Relaxed surfaces of BaTiB2O6 (R-3)

Miller indices refer to the conventional cell with roughly a = 5.0 Å, c = 16.4 Å. A slab's termination, or an adsorbate's site, needn't be the most stable one. Unless it was free, the lattice is the bulk crystal's, which may come from another functional.

A (10-14) slab (8 B, 4 Ba, 24 O and 4 Ti atoms), relaxed in r2SCAN:
40
Lattice="5.0391 0 0 0 7.988 0 0 0 26.9357" pbc="T T F"
O 4.929 5.747 8.158
O 1.105 2.088 8.483
B 4.962 6.929 8.753
O 3.737 2.299 8.85
Ba 2.417 4.941 8.897
B 0.006 2.588 9.14
O 3.785 7.604 9.141
Ti 2.422 0.919 9.218
O 1.125 7.496 9.212
O 0.269 3.492 10.153
O 2.287 1.177 11.045
O 3.574 5.191 11.444
O 1.243 5.509 11.72
B 2.552 2.235 11.924
Ti 0.019 4.011 11.945
Ba 4.962 7.914 11.917
B 2.53 5.77 12.128
O 3.846 2.488 12.243
O 1.52 2.868 12.531
O 2.776 6.71 13.082
O 4.783 4.457 13.853
O 1 0.311 14.405
O 3.713 0.69 14.693
B 5.029 5.397 14.808
B 5.007 0.944 15.012
Ba 2.597 3.253 15.019
Ti 2.501 7.156 14.991
O 1.277 5.658 15.216
O 3.984 5.976 15.492
O 0.233 2.002 15.891
O 2.25 7.674 16.782
Ti 0.098 2.26 17.717
O 1.394 3.671 17.724
B 2.514 0.591 17.796
O 3.774 3.563 17.795
Ba 0.103 6.226 18.038
O 3.822 0.879 18.085
B 2.597 4.238 18.183
O 1.415 1.091 18.453
O 2.629 5.42 18.778

A (10-17) slab (20 B, 10 Ba, 60 O and 10 Ti atoms), relaxed in r2SCAN:
100
Lattice="10.0782 0 0 -2.5196 11.5602 0 0 0 26.13" pbc="T T F"
O 6.243 8.836 8.202
O 1.14 8.663 8.297
Ba 7.585 11.196 8.262
O -1.266 8.855 8.414
B 0.01 9.331 8.648
O 3.854 8.795 8.656
B 5.064 9.387 8.684
O 5.068 4.413 8.881
O -0.027 4.43 8.972
B 4.92 5.695 9.165
Ti 7.448 7.693 9.218
O 0.064 10.597 9.209
O 5.221 10.663 9.196
B -0.075 5.709 9.321
O 3.645 6.262 9.309
Ti 2.436 7.728 9.257
O -1.33 6.371 9.443
O 6.029 6.508 9.516
O 1.039 6.431 9.758
Ba 2.465 3.913 9.984
Ba 7.476 3.895 9.952
O 8.83 1.374 10.097
O 1.088 1.063 10.166
O 6.122 1.08 10.226
O 3.749 1.387 10.225
B -0.027 1.733 10.629
B 5.004 1.765 10.616
Ti 2.618 0.009 10.859
Ti 7.538 0.052 10.852
O 7.404 8.479 10.892
O 2.398 8.449 10.973
B 2.639 9.777 11.34
O 5.159 2.881 11.386
B 7.667 9.786 11.368
O 0.097 2.755 11.505
O -1.125 10.126 11.621
O 3.92 10.163 11.574
O 1.582 10.582 11.626
O 6.628 10.616 11.61
Ba -0.007 7.523 12.145
O 3.714 5.087 12.207
Ba 5.015 7.545 12.169
O 8.76 5.003 12.282
O 6.413 5.064 12.309
O 1.384 4.987 12.469
O 2.424 0.91 12.624
O 7.485 0.951 12.615
B 2.572 5.593 12.787
B 7.603 5.574 12.76
Ti 5.039 3.861 13.014
Ti 0.001 3.799 13.116
B 2.468 2.067 13.343
B 7.515 2.086 13.37
O 2.615 6.749 13.506
O 7.633 6.709 13.515
O 3.655 2.672 13.661
O 8.705 2.596 13.821
O 6.358 2.656 13.848
O 1.325 2.573 13.923
Ba 0.024 0.115 13.961
Ba 5.046 0.136 13.985
O 0.937 8.638 14.504
O 5.97 8.603 14.52
O 3.645 9.094 14.509
O 4.942 4.905 14.625
O -1.401 9.057 14.556
O -0.12 4.779 14.744
B -0.119 9.443 14.79
B 4.931 9.434 14.762
O 5.194 10.74 15.238
O 0.121 10.77 15.157
Ti 7.579 7.607 15.278
Ti 2.421 7.651 15.271
B 0.035 5.894 15.514
B 5.066 5.927 15.501
O 1.29 6.273 15.905
O -1.082 6.58 15.904
O 6.287 6.285 16.033
O 3.951 6.597 15.964
Ba 2.574 3.746 16.145
Ba 7.641 3.764 16.178
O 4 1.229 16.372
O 9.088 1.152 16.614
O 6.369 1.289 16.687
O 1.394 1.398 16.821
B 5.114 1.95 16.809
O 2.456 8.622 16.921
O 7.376 8.557 16.934
Ti 0.083 11.492 16.873
Ti 5.15 11.527 16.912
B 0.12 1.965 16.965
O -0.029 3.247 17.249
O 5.066 3.23 17.158
B 7.534 9.833 17.446
B 2.51 9.889 17.482
O -1.335 10.425 17.474
O 3.786 10.365 17.716
O 1.379 10.557 17.833
Ba 5.013 8.024 17.868
O 6.354 10.384 17.928

A (0001) slab (12 B, 6 Ba, 36 O and 6 Ti atoms), relaxed in r2SCAN:
60
Lattice="5.0391 0 0 0 8.728 0 0 0 32.2184" pbc="T T F"
Ba 0.104 8.695 8.538
O 1.311 2.257 9.203
O 2.617 8.637 9.208
O 4.037 2.154 9.537
B 0.14 2.92 9.505
B 2.6 7.297 9.602
O 0.114 4.25 9.72
O 3.799 6.669 9.664
O 1.399 6.709 9.785
Ti 2.525 1.518 10.524
Ti 0.029 5.745 10.798
O 1.005 0.647 11.376
O 2.438 2.965 11.722
B 4.934 8.654 11.734
O 3.71 0.559 11.777
B 2.48 4.339 11.831
O 3.672 4.982 11.919
O 1.318 5.014 12.052
O 5.02 7.337 12.063
Ba 4.962 2.847 13.359
Ba 2.508 7.235 13.36
O 1.33 0.619 14.779
O 2.226 2.814 14.918
B 2.413 1.452 14.974
O 4.012 4.886 14.961
O 1.297 5.404 15.024
O 3.673 0.925 15.056
B 5.027 5.805 15.053
O 4.72 7.138 15.064
Ti 0 0 16.109
Ti 2.52 4.364 16.109
O 0.32 1.59 17.154
B 0.012 2.923 17.166
O 3.742 3.324 17.195
B 2.627 7.276 17.245
O 1.366 7.803 17.162
O 1.028 3.842 17.258
O 2.814 5.914 17.3
O 3.709 8.109 17.44
Ba 2.531 1.493 18.858
Ba 0.078 5.881 18.859
O 0.019 1.391 20.155
O 3.721 3.714 20.166
O 1.367 3.746 20.3
B 2.559 4.389 20.387
O 1.329 8.169 20.442
B 0.105 0.074 20.484
O 2.601 5.763 20.496
O 4.034 8.081 20.842
Ti 5.01 2.983 21.42
Ti 2.514 7.21 21.694
O 3.64 2.019 22.433
O 4.925 4.478 22.498
B 2.439 1.431 22.616
O 1.24 2.059 22.554
B 4.899 5.808 22.713
O 1.002 6.574 22.682
O 2.422 0.091 23.01
O 3.728 6.471 23.015
Ba 4.935 0.033 23.68
